Relaxed structures from a DFT study of Sn on Se's site in free-standing monolayer InSe

They can include metastable forms and reference structures, such as a clean host or a free molecule. Learned potentials proposed many of the starting structures, and made any amorphous part.

A slab (In72Se71Sn), relaxed in HSE06:
144
Lattice="24.2335 0 0 -12.1167 20.9868 0 0 0 21" pbc="T T F"
Se 10.098 5.829 7.746
Se 14.139 5.829 7.746
Se 8.078 9.328 7.746
Se 12.118 9.328 7.741
Se 16.159 9.328 7.746
Se 10.098 12.828 7.746
Se 14.138 12.827 7.746
Se 4.072 2.309 7.753
Se 8.101 2.323 7.757
Se 12.118 2.325 7.752
Se 16.136 2.323 7.756
Se 20.165 2.309 7.753
Se 6.044 5.822 7.81
Se 18.192 5.822 7.81
Se -2.013 5.869 7.753
Se 2.016 5.869 7.753
Se 0.001 9.294 7.846
Se -4.039 9.352 7.757
Se 4.043 9.352 7.757
Se -6.05 12.83 7.752
Se -2.013 12.825 7.771
Se 2.016 12.825 7.771
Se 6.053 12.83 7.752
Se -8.057 16.31 7.757
Se -4.036 16.328 7.771
Se 0.001 16.324 7.769
Se 4.039 16.328 7.771
Se 8.06 16.31 7.757
Se 12.118 16.342 7.81
Se -10.06 19.806 7.753
Se -6.086 19.839 7.846
Se -2.022 19.818 7.771
Se 2.024 19.818 7.771
Se 6.088 19.838 7.844
Se 10.063 19.807 7.753
In 8.09 0.005 9.041
In 12.118 -0.001 9.02
In 16.145 0.005 9.04
In 6.094 3.466 9.032
In 10.111 3.502 9.008
In 14.126 3.502 9.008
In 18.144 3.466 9.031
In -4.026 7.041 9.032
In 4.029 7.042 9.031
In 8.088 7.002 9.011
In 12.118 6.998 8.997
In 16.148 7.002 9.011
In -6.066 10.503 9.008
In -2.027 10.502 9.041
In 2.03 10.502 9.041
In 6.069 10.503 9.008
In 10.1 10.493 8.997
In 14.136 10.493 8.997
In -8.073 13.98 9.008
In -4.036 13.993 9.02
In 0.001 13.995 9.026
In 4.038 13.993 9.02
In 8.076 13.98 9.008
In 12.118 13.981 9.011
In -10.051 17.477 9.032
In -6.055 17.478 9.041
In -2.016 17.488 9.026
In 2.018 17.488 9.026
In 6.057 17.478 9.04
In 10.054 17.477 9.031
In 3.999 0.024 9.097
In 20.235 0.023 9.097
In 0.001 6.949 9.097
In 2.421 3.73 9.247
In 21.817 3.729 9.247
In 12.118 20.527 9.247
Se 0.002 2.333 9.273
In 8.102 0.006 11.837
In 12.118 -0.001 11.821
In 16.134 0.006 11.837
In 6.134 3.478 11.839
In 10.124 3.504 11.805
In 14.113 3.504 11.806
In 18.104 3.478 11.839
In 8.1 7.008 11.807
In 12.118 7.002 11.796
In 16.137 7.008 11.807
In -4.056 7.07 11.84
In 4.059 7.071 11.839
In -2.034 10.511 11.838
In 2.037 10.511 11.838
In 6.077 10.513 11.806
In 10.103 10.492 11.797
In 14.133 10.492 11.797
In 18.159 10.513 11.806
In -4.036 13.993 11.821
In 0.001 13.998 11.825
In 4.038 13.993 11.821
In 8.072 13.968 11.806
In 12.118 13.969 11.807
In 16.165 13.967 11.806
In -10.041 17.437 11.84
In 10.045 17.437 11.839
In -6.05 17.468 11.838
In -2.013 17.487 11.825
In 2.016 17.487 11.825
In 6.053 17.467 11.837
In 4.011 0.018 11.916
In 20.224 0.017 11.916
In 0.002 6.962 11.916
Sn 0.002 2.333 12.006
In 2.384 3.708 12.046
In 21.854 3.707 12.045
In 12.118 20.57 12.045
Se 6.078 5.841 13.046
Se 18.159 5.841 13.046
Se 12.118 16.304 13.046
Se 8.153 2.332 13.1
Se 12.119 2.331 13.073
Se 16.085 2.331 13.099
Se 10.111 5.835 13.061
Se 14.126 5.835 13.061
Se 8.09 9.336 13.061
Se 12.118 9.328 13.053
Se 16.147 9.336 13.061
Se -4.073 9.392 13.1
Se 0.001 9.353 13.072
Se 4.076 9.392 13.1
Se -6.056 12.827 13.073
Se -2.017 12.842 13.085
Se 2.019 12.842 13.085
Se 6.059 12.827 13.073
Se 10.097 12.814 13.061
Se 14.139 12.814 13.061
Se -8.039 16.261 13.1
Se -4.023 16.317 13.085
Se 0.002 16.324 13.082
Se 4.026 16.317 13.085
Se 8.042 16.262 13.099
Se -6.036 19.809 13.072
Se -2.005 19.813 13.085
Se 2.008 19.813 13.085
Se 6.037 19.809 13.072
Se 4.239 2.305 13.259
Se 19.997 2.304 13.258
Se -2.093 6.016 13.259
Se 2.096 6.017 13.259
Se -9.972 19.664 13.259
Se 9.975 19.664 13.259

A slab (In72Se71Sn, charge -1, net moment 1 μB), relaxed in HSE06:
144
Lattice="24.2335 0 0 -12.1167 20.9868 0 0 0 21" pbc="T T F"
Se 12.117 2.326 7.643
Se 10.093 5.828 7.64
Se 14.14 5.828 7.64
Se 8.074 9.325 7.64
Se 12.117 9.327 7.629
Se 16.159 9.325 7.64
Se -6.053 12.828 7.643
Se 6.054 12.828 7.643
Se 10.098 12.83 7.64
Se 14.136 12.83 7.64
Se 8.071 2.328 7.666
Se 16.163 2.328 7.666
Se 6.045 5.822 7.678
Se 18.189 5.822 7.678
Se -4.032 9.323 7.666
Se 0 9.298 7.716
Se 4.032 9.323 7.666
Se -2.017 12.818 7.668
Se 2.017 12.818 7.668
Se -8.078 16.331 7.666
Se -4.044 16.328 7.667
Se 0 16.323 7.662
Se 4.044 16.328 7.667
Se 8.078 16.331 7.666
Se 12.117 16.338 7.678
Se -6.083 19.835 7.715
Se -2.027 19.822 7.667
Se 2.027 19.822 7.667
Se 6.083 19.835 7.716
Se 4.006 2.336 7.76
Se 20.228 2.336 7.761
Se -2.006 5.799 7.761
Se 2.006 5.799 7.761
Se -10.118 19.847 7.761
Se 10.118 19.847 7.761
Se 0 2.332 8.009
In 8.073 0.005 8.935
In 12.117 0.001 8.91
In 16.161 0.005 8.935
In 6.053 3.49 8.945
In 10.097 3.496 8.897
In 14.137 3.496 8.897
In 18.18 3.491 8.945
In -4.03 6.995 8.945
In 4.03 6.995 8.945
In 8.072 6.992 8.901
In 12.117 6.995 8.885
In 16.161 6.992 8.902
In -6.056 10.494 8.897
In -2.021 10.487 8.936
In 2.021 10.487 8.936
In 6.056 10.494 8.897
In 10.097 10.494 8.885
In 14.137 10.494 8.885
In -8.076 13.992 8.897
In -4.04 13.991 8.911
In 0 13.99 8.917
In 4.04 13.991 8.911
In 8.076 13.992 8.897
In 12.117 13.998 8.902
In -10.094 17.497 8.945
In -6.065 17.491 8.935
In -2.021 17.49 8.917
In 2.021 17.49 8.917
In 6.065 17.491 8.935
In 10.094 17.497 8.945
In 4.02 0.011 9.015
In 20.214 0.011 9.015
In 0 6.974 9.015
In 2.07 3.527 9.189
In 22.164 3.527 9.189
In 12.117 20.929 9.188
In 8.089 0.003 11.734
In 12.117 0 11.71
In 16.144 0.003 11.734
In 6.111 3.496 11.739
In 10.116 3.499 11.694
In 14.118 3.499 11.694
In 18.122 3.496 11.74
In -4.064 7.042 11.74
In 4.064 7.042 11.74
In 8.085 6.999 11.699
In 12.117 6.999 11.683
In 16.149 6.999 11.699
In -6.069 10.509 11.694
In -2.027 10.502 11.734
In 2.027 10.502 11.734
In 6.069 10.509 11.694
In 10.1 10.492 11.683
In 14.133 10.492 11.683
In -8.069 13.974 11.694
In -4.039 13.991 11.71
In 0 13.994 11.716
In 4.039 13.991 11.71
In 8.07 13.974 11.694
In 12.117 13.983 11.699
In -10.069 17.444 11.74
In 10.069 17.444 11.74
In -6.055 17.478 11.734
In -2.017 17.487 11.715
In 2.017 17.487 11.715
In 6.055 17.478 11.734
In 4.038 0.001 11.819
In 20.196 0.001 11.819
In 0 6.994 11.819
In 2.082 3.534 12.023
In 22.151 3.534 12.023
In 12.117 20.914 12.022
Se 10.11 5.834 12.945
Se 14.124 5.834 12.945
Se 8.088 9.336 12.945
Se 12.117 9.327 12.939
Se 16.145 9.336 12.945
Se 10.095 12.812 12.945
Se 14.138 12.812 12.945
Se 8.144 2.333 12.985
Se 12.117 2.332 12.961
Se 16.089 2.333 12.985
Se 6.089 5.847 12.975
Se 18.145 5.847 12.975
Se -4.073 9.384 12.985
Se 0 9.378 13
Se 4.073 9.384 12.985
Se -6.058 12.825 12.961
Se -2.021 12.843 12.973
Se 2.021 12.843 12.973
Se 6.058 12.825 12.961
Se -8.046 16.265 12.985
Se -4.024 16.313 12.973
Se 0 16.323 12.97
Se 4.024 16.313 12.973
Se 8.046 16.265 12.985
Se 12.117 16.288 12.975
Se -6.015 19.796 13
Se -2.004 19.813 12.973
Se 2.004 19.813 12.973
Se 6.015 19.796 13
Se 4.214 2.316 13.09
Se 20.02 2.316 13.09
Se -2.093 5.989 13.09
Se 2.093 5.989 13.09
Se -9.996 19.678 13.09
Se 9.996 19.678 13.09
Sn 0 2.331 13.371

A slab (In72Se71Sn, charge -1, net moment 1 μB), relaxed in HSE06:
144
Lattice="24.2335 0 0 -12.1167 20.9868 0 0 0 21" pbc="T T F"
Se 4.071 2.308 7.745
Se 12.116 2.324 7.749
Se 20.161 2.308 7.746
Se 10.095 5.829 7.743
Se 14.136 5.829 7.743
Se -2.016 5.871 7.746
Se 2.013 5.871 7.746
Se 8.075 9.328 7.744
Se 12.116 9.328 7.738
Se 16.156 9.328 7.743
Se -6.052 12.83 7.749
Se 10.096 12.827 7.744
Se 14.135 12.827 7.743
Se -10.061 19.805 7.745
Se 10.058 19.805 7.746
Se 8.1 2.322 7.752
Se 16.131 2.322 7.752
Se 6.041 5.821 7.807
Se 18.19 5.821 7.806
Se -0.001 9.294 7.844
Se -4.042 9.353 7.753
Se 4.04 9.353 7.754
Se -2.015 12.825 7.769
Se 2.014 12.825 7.769
Se 6.05 12.83 7.75
Se -8.059 16.309 7.753
Se -4.038 16.328 7.769
Se -0.001 16.323 7.767
Se 4.036 16.328 7.769
Se 8.056 16.309 7.754
Se 12.115 16.343 7.808
Se -6.088 19.838 7.842
Se -2.023 19.817 7.768
Se 2.022 19.817 7.769
Se 6.087 19.838 7.843
In 8.088 0.004 9.037
In 12.116 -0.002 9.017
In 16.144 0.005 9.038
In 6.09 3.464 9.026
In 10.108 3.501 9.004
In 14.123 3.501 9.005
In 18.141 3.465 9.026
In -4.027 7.041 9.028
In 4.025 7.042 9.028
In 8.085 7.001 9.008
In 12.116 6.998 8.994
In 16.146 7.001 9.007
In -2.03 10.502 9.039
In 2.028 10.502 9.039
In 6.066 10.503 9.006
In 10.098 10.493 8.994
In 14.134 10.493 8.994
In 18.166 10.503 9.005
In -4.038 13.993 9.018
In -0.001 13.994 9.025
In 4.036 13.993 9.019
In 8.074 13.98 9.006
In 12.116 13.982 9.009
In 16.158 13.98 9.005
In -10.052 17.479 9.027
In -6.057 17.478 9.037
In -2.018 17.488 9.024
In 2.016 17.488 9.025
In 6.055 17.478 9.039
In 10.051 17.478 9.028
In 3.995 0.024 9.092
In 20.235 0.025 9.093
In -0.002 6.948 9.095
In 2.415 3.726 9.235
In 21.816 3.729 9.239
In 12.115 20.53 9.238
Se -0.003 2.334 9.257
In 8.101 0.005 11.836
In 16.133 0.004 11.837
In 6.127 3.478 11.836
In 10.122 3.504 11.804
In 14.112 3.504 11.804
In 18.106 3.478 11.836
In 8.098 7.007 11.806
In 12.117 7 11.796
In 16.136 7.007 11.806
In -4.055 7.065 11.838
In 4.056 7.065 11.838
In -2.034 10.511 11.838
In 2.035 10.511 11.838
In 6.077 10.512 11.805
In 10.101 10.491 11.797
In 14.133 10.491 11.796
In 18.157 10.512 11.805
In -4.036 13.993 11.821
In 0 13.996 11.826
In 4.037 13.993 11.822
In 8.072 13.967 11.806
In 12.117 13.969 11.807
In 16.163 13.966 11.804
In -10.046 17.439 11.837
In 10.046 17.44 11.838
In -6.051 17.467 11.837
In -2.015 17.487 11.825
In 2.015 17.487 11.826
In 6.051 17.467 11.838
In 0 20.984 11.821
In 4.012 0.016 11.915
In 20.223 0.017 11.917
In 0 6.962 11.918
Sn -0.001 2.333 11.989
In 2.384 3.708 12.036
In 21.848 3.71 12.039
In 12.119 20.566 12.039
Se 6.076 5.839 13.046
Se 18.158 5.839 13.045
Se 12.117 16.303 13.047
Se 8.149 2.332 13.096
Se 12.117 2.331 13.071
Se 16.085 2.332 13.096
Se 10.109 5.834 13.061
Se 14.125 5.835 13.061
Se 8.088 9.335 13.062
Se 12.117 9.327 13.052
Se 16.146 9.335 13.061
Se -4.075 9.389 13.097
Se 0 9.354 13.073
Se 4.075 9.388 13.097
Se -6.057 12.826 13.072
Se -2.018 12.841 13.086
Se 2.019 12.841 13.087
Se 6.058 12.826 13.072
Se 10.096 12.812 13.062
Se 14.138 12.812 13.061
Se -8.042 16.261 13.096
Se -4.024 16.316 13.086
Se 0 16.323 13.082
Se 4.025 16.316 13.086
Se 8.043 16.262 13.098
Se -6.035 19.807 13.071
Se -2.006 19.812 13.085
Se 2.006 19.812 13.086
Se 6.036 19.808 13.072
Se 4.236 2.302 13.259
Se 19.997 2.303 13.261
Se -2.092 6.016 13.262
Se 2.094 6.014 13.26
Se -9.972 19.664 13.26
Se 9.974 19.665 13.26

A slab (In72Se71Sn, charge -2), relaxed in HSE06:
144
Lattice="24.2335 0 0 -12.1167 20.9868 0 0 0 21" pbc="T T F"
Se 12.117 2.328 7.342
Se 10.091 5.828 7.341
Se 14.142 5.828 7.341
Se 8.073 9.323 7.341
Se 12.117 9.327 7.331
Se 16.16 9.323 7.341
Se -6.055 12.827 7.342
Se 6.056 12.827 7.342
Se 10.099 12.831 7.341
Se 14.135 12.831 7.341
Se 8.064 2.33 7.365
Se 16.17 2.33 7.364
Se 6.041 5.82 7.372
Se 18.193 5.82 7.371
Se -4.03 9.316 7.365
Se 0 9.3 7.399
Se 4.03 9.316 7.365
Se -2.018 12.818 7.362
Se 2.018 12.818 7.362
Se -8.083 16.336 7.364
Se -4.044 16.328 7.362
Se 0 16.323 7.358
Se 4.045 16.328 7.362
Se 8.083 16.336 7.365
Se 12.117 16.343 7.371
Se -6.082 19.835 7.399
Se -2.027 19.823 7.362
Se 2.027 19.823 7.362
Se 6.082 19.835 7.399
Se 3.984 2.343 7.467
Se 20.249 2.343 7.466
Se -2.002 5.777 7.467
Se 2.002 5.777 7.467
Se -10.134 19.862 7.467
Se 10.134 19.862 7.466
Se 0 2.332 7.632
In 8.063 0.004 8.629
In 12.117 0.001 8.605
In 16.17 0.004 8.629
In 6.028 3.485 8.646
In 10.089 3.492 8.596
In 14.144 3.492 8.596
In 18.205 3.485 8.645
In -4.013 6.976 8.645
In 4.013 6.976 8.646
In 8.06 6.985 8.6
In 12.117 6.992 8.585
In 16.174 6.985 8.6
In -6.049 10.489 8.596
In -2.015 10.479 8.629
In 2.016 10.479 8.629
In 6.049 10.489 8.596
In 10.094 10.495 8.585
In 14.14 10.495 8.584
In -8.077 14.001 8.596
In -4.04 13.991 8.605
In 0 13.987 8.611
In 4.04 13.991 8.605
In 8.077 14.001 8.596
In 12.117 14.012 8.6
In -10.101 17.522 8.646
In -6.069 17.5 8.629
In -2.023 17.491 8.611
In 2.023 17.491 8.611
In 6.069 17.5 8.629
In 10.101 17.521 8.645
In 4.012 0.015 8.71
In 20.221 0.015 8.709
In 0 6.965 8.71
In 0 0.003 8.948
In -2.017 3.496 8.947
In 2.017 3.496 8.949
In 8.079 0.003 11.429
In 12.117 0.001 11.404
In 16.155 0.003 11.428
In 6.06 3.482 11.44
In 10.103 3.493 11.393
In 14.131 3.493 11.393
In 18.174 3.482 11.44
In -4.026 7.004 11.44
In 4.026 7.004 11.44
In 8.067 6.989 11.398
In 12.117 6.995 11.382
In 16.167 6.989 11.397
In -6.057 10.5 11.393
In -2.023 10.492 11.428
In 2.023 10.492 11.429
In 6.057 10.5 11.393
In 10.097 10.494 11.382
In 14.137 10.494 11.382
In -8.071 13.989 11.392
In -4.039 13.991 11.404
In 0 13.991 11.41
In 4.04 13.991 11.404
In 8.071 13.989 11.393
In 12.117 14.004 11.397
In -10.083 17.496 11.44
In -6.061 17.487 11.428
In -2.019 17.489 11.41
In 2.02 17.489 11.41
In 6.061 17.487 11.428
In 10.084 17.496 11.44
In 4.031 0.005 11.514
In 20.203 0.005 11.514
In 0 6.986 11.514
In 0 0.218 11.806
In -1.83 3.389 11.806
In 1.831 3.389 11.806
Se 10.105 5.833 12.639
Se 14.128 5.833 12.639
Se 8.085 9.333 12.639
Se 12.117 9.327 12.634
Se 16.148 9.332 12.639
Se 10.097 12.816 12.639
Se 14.137 12.816 12.639
Se 8.128 2.333 12.675
Se 12.117 2.333 12.653
Se 16.106 2.333 12.675
Se 6.077 5.84 12.674
Se 18.157 5.84 12.673
Se -4.065 9.37 12.675
Se 0 9.381 12.698
Se 4.065 9.37 12.675
Se -6.059 12.825 12.653
Se -2.022 12.841 12.664
Se 2.022 12.841 12.664
Se 6.059 12.825 12.653
Se -8.054 16.279 12.675
Se -4.026 16.313 12.664
Se 0 16.323 12.661
Se 4.027 16.313 12.664
Se 8.054 16.279 12.675
Se 12.117 16.302 12.673
Se -6.011 19.794 12.698
Se -2.005 19.815 12.664
Se 2.005 19.815 12.664
Se 6.012 19.794 12.698
Se 4.165 2.311 12.77
Se 20.069 2.312 12.769
Se -2.065 5.948 12.769
Se 2.065 5.949 12.77
Se -10.017 19.722 12.769
Se 10.017 19.722 12.769
Sn 0.001 2.332 13.669

A slab (In72Se71Sn, charge +2, net moment 2 μB), relaxed in rev-vdW-DF2:
144
Lattice="24.2958 0 0 -12.1479 21.0408 0 0 0 21" pbc="T T F"
Se 4.149 2.288 7.732
Se 20.148 2.288 7.731
Se -2.033 5.954 7.732
Se 2.032 5.954 7.732
Se -10.032 19.81 7.73
Se 10.031 19.809 7.732
Se 8.14 2.324 7.776
Se 12.148 2.328 7.785
Se 16.156 2.324 7.775
Se 6.077 5.845 7.814
Se 10.128 5.843 7.78
Se 14.167 5.844 7.779
Se 18.218 5.846 7.813
Se -4.059 9.391 7.776
Se 0 9.359 7.833
Se 4.059 9.391 7.776
Se 8.101 9.355 7.78
Se 12.148 9.351 7.779
Se 16.194 9.355 7.78
Se -6.067 12.861 7.785
Se -2.021 12.866 7.795
Se 2.021 12.866 7.795
Se 6.066 12.861 7.785
Se 10.12 12.853 7.78
Se 14.175 12.853 7.78
Se -8.066 16.334 7.776
Se 8.067 16.334 7.776
Se -4.04 16.363 7.795
Se 0 16.363 7.797
Se 4.04 16.363 7.795
Se 12.148 16.36 7.815
Se -6.068 19.867 7.834
Se -2.019 19.863 7.795
Se 2.019 19.862 7.795
Se 6.067 19.867 7.834
Se 0.001 2.335 8.817
In 2.405 3.725 9.037
In 21.892 3.724 9.037
In 12.148 20.599 9.038
In 8.131 -0.002 9.096
In 16.164 -0.002 9.096
In 6.165 3.502 9.081
In 10.149 3.515 9.081
In 14.147 3.516 9.081
In 18.132 3.502 9.078
In 0 7.039 9.113
In 8.128 7.03 9.079
In 12.148 7.02 9.075
In 16.167 7.03 9.079
In -4.092 7.092 9.081
In 4.091 7.092 9.08
In -2.041 10.547 9.096
In 2.04 10.548 9.097
In 6.095 10.536 9.081
In 10.129 10.516 9.076
In 14.166 10.515 9.076
In 18.201 10.536 9.081
In -4.047 14.027 9.09
In 0 14.034 9.095
In 4.047 14.027 9.09
In 8.094 13.998 9.081
In 12.148 13.991 9.08
In 16.202 13.998 9.081
In -10.073 17.457 9.077
In -6.057 17.505 9.096
In -2.017 17.528 9.095
In 2.018 17.528 9.095
In 6.057 17.505 9.097
In 10.074 17.456 9.079
In -8.078 21.027 9.114
In 0 21.037 9.09
In 8.077 21.027 9.114
Sn 0.002 2.335 11.524
In 8.128 -0.001 11.902
In 16.167 -0.002 11.902
In 6.181 3.511 11.898
In 10.152 3.518 11.889
In 14.144 3.518 11.889
In 18.115 3.51 11.896
In 2.482 3.77 11.897
In 21.817 3.768 11.897
In 0 7.018 11.926
In 8.134 7.034 11.886
In 12.147 7.021 11.885
In 16.161 7.034 11.886
In 4.106 7.103 11.897
In 20.188 7.101 11.899
In -2.038 10.546 11.902
In 2.038 10.546 11.903
In 6.097 10.539 11.89
In 10.13 10.516 11.886
In 14.165 10.516 11.886
In 18.198 10.539 11.889
In -4.046 14.028 11.9
In -0.001 14.035 11.902
In 4.045 14.029 11.9
In 8.093 13.996 11.89
In 12.148 13.985 11.887
In 16.201 13.996 11.89
In 10.073 17.439 11.897
In 14.223 17.438 11.895
In -6.058 17.508 11.903
In -2.018 17.529 11.902
In 2.017 17.53 11.902
In 6.058 17.508 11.903
In 12.148 20.51 11.898
In -8.095 21.038 11.927
In 0 21.037 11.899
In 8.094 21.038 11.927
Se 8.15 2.331 13.211
Se 12.148 2.334 13.193
Se 16.146 2.332 13.209
Se 10.132 5.847 13.187
Se 14.163 5.847 13.186
Se 6.091 5.854 13.164
Se 18.203 5.853 13.164
Se -4.07 9.397 13.21
Se 0 9.358 13.175
Se 4.069 9.398 13.21
Se 8.105 9.357 13.187
Se 12.148 9.351 13.183
Se 16.19 9.357 13.187
Se 10.121 12.849 13.187
Se 14.174 12.848 13.187
Se -6.071 12.859 13.193
Se -2.023 12.866 13.2
Se 2.022 12.867 13.2
Se 6.07 12.859 13.194
Se -8.068 16.323 13.21
Se 8.068 16.323 13.211
Se 12.148 16.346 13.163
Se -4.04 16.362 13.2
Se 0 16.364 13.2
Se 4.04 16.362 13.2
Se -6.068 19.867 13.174
Se -2.018 19.865 13.2
Se 2.017 19.865 13.2
Se 6.067 19.868 13.174
Se 4.163 2.326 13.269
Se 20.133 2.326 13.269
Se -2.071 5.947 13.269
Se 2.071 5.948 13.269
Se -10.056 19.777 13.27
Se 10.056 19.778 13.27

A slab (In72Se71Sn, charge +1, net moment 1 μB), relaxed in rev-vdW-DF2:
144
Lattice="24.2958 0 0 -12.1479 21.0408 0 0 0 21" pbc="T T F"
Se 4.14 2.31 7.676
Se 8.156 2.324 7.729
Se 10.139 5.848 7.739
Se -2.017 5.908 7.749
Se 2.046 5.937 7.676
Se 4.066 9.408 7.729
Se 8.109 9.364 7.739
Se 12.157 9.357 7.748
Se -10.064 19.847 7.748
Se 12.162 2.329 7.751
Se 16.177 2.324 7.762
Se 20.194 2.293 7.767
Se 6.082 5.849 7.781
Se 14.181 5.845 7.753
Se 18.237 5.837 7.81
Se 0.003 9.337 7.821
Se -4.052 9.373 7.762
Se 16.203 9.354 7.757
Se -6.068 12.862 7.764
Se -2.022 12.859 7.77
Se 2.02 12.867 7.766
Se 6.073 12.875 7.751
Se 10.128 12.866 7.753
Se 14.177 12.862 7.757
Se -8.082 16.352 7.763
Se -4.047 16.366 7.77
Se -0.001 16.364 7.771
Se 4.044 16.369 7.774
Se 8.077 16.355 7.762
Se 12.149 16.382 7.811
Se 10.058 19.849 7.767
Se -6.085 19.882 7.821
Se -2.02 19.863 7.766
Se 2.026 19.865 7.774
Se 6.086 19.879 7.843
In 6.154 3.483 9.026
In 10.153 3.517 9.039
In 8.128 7.031 9.034
In 12.155 7.021 9.039
In 4.069 7.095 9.026
In 6.097 10.541 9.039
In 10.133 10.523 9.039
In 14.174 10.522 9.046
In 4.051 0.044 9.093
In 8.124 0.007 9.062
In 12.147 -0.002 9.058
In 16.172 0.001 9.084
In 20.243 -0.002 9.148
Se 0.057 2.372 9.07
In 14.161 3.514 9.05
In 18.163 3.491 9.076
In 21.935 3.708 9.147
In 0.04 6.993 9.093
In 16.184 7.025 9.057
In -4.055 7.069 9.075
In -2.031 10.534 9.073
In 2.043 10.539 9.062
In 18.213 10.531 9.057
In -8.094 14.014 9.057
In -4.046 14.029 9.062
In -0.001 14.031 9.064
In 4.048 14.027 9.058
In 8.099 14.013 9.05
In 12.152 14.01 9.057
In -10.079 17.502 9.076
In -6.065 17.521 9.072
In -2.022 17.531 9.064
In 2.017 17.53 9.069
In 6.062 17.511 9.084
In 10.079 17.491 9.076
In 12.154 20.65 9.146
In 2.548 3.809 9.175
Sn 0.007 2.341 11.795
In 6.164 3.494 11.845
In 10.15 3.518 11.844
In 8.131 7.032 11.837
In 12.149 7.022 11.847
In 4.083 7.098 11.844
In 6.097 10.538 11.844
In 10.131 10.517 11.847
In 4.029 0.031 11.915
In 8.118 0.009 11.868
In 14.138 3.516 11.856
In 18.108 3.496 11.891
In 0.016 6.98 11.915
In 16.171 7.03 11.862
In -4.075 7.075 11.891
In -2.035 10.535 11.876
In 2.042 10.533 11.868
In 14.17 10.519 11.854
In 18.206 10.533 11.864
In -4.047 14.029 11.87
In -0.004 14.029 11.871
In 4.042 14.019 11.867
In 8.089 13.992 11.856
In 12.149 13.997 11.862
In 16.201 14.007 11.863
In 10.057 17.441 11.891
In -10.084 17.48 11.892
In -6.066 17.518 11.875
In -2.026 17.53 11.87
In 2.009 17.525 11.875
In 6.05 17.499 11.888
In -0.01 21.038 11.867
In 4.007 21.037 11.888
In 2.416 3.733 11.981
In 21.817 3.695 11.99
In 12.084 20.553 11.989
In 8.082 21.032 11.964
Se 6.09 5.854 13.094
Se 10.133 5.851 13.141
Se 18.204 5.851 13.144
Se 0.002 9.351 13.136
Se 8.109 9.357 13.141
Se 12.15 9.352 13.144
Se 12.144 16.346 13.145
Se -6.072 19.874 13.136
Se 8.162 2.341 13.165
Se 12.141 2.336 13.156
Se 16.118 2.33 13.192
Se 14.162 5.849 13.152
Se -4.069 9.393 13.184
Se 4.084 9.404 13.165
Se 16.19 9.358 13.158
Se 10.121 12.847 13.152
Se 14.175 12.849 13.157
Se -6.072 12.859 13.162
Se -2.025 12.864 13.169
Se 2.018 12.86 13.163
Se 6.07 12.853 13.156
Se -8.072 16.327 13.184
Se 4.025 16.349 13.173
Se 8.052 16.3 13.192
Se -4.045 16.362 13.169
Se -0.01 16.36 13.167
Se 6.031 19.847 13.172
Se -2.026 19.865 13.163
Se 1.998 19.859 13.173
Se 4.224 2.328 13.28
Se 20.052 2.304 13.324
Se -2.063 5.948 13.287
Se 2.104 6.001 13.28
Se 9.996 19.721 13.323
Se -10.052 19.787 13.286
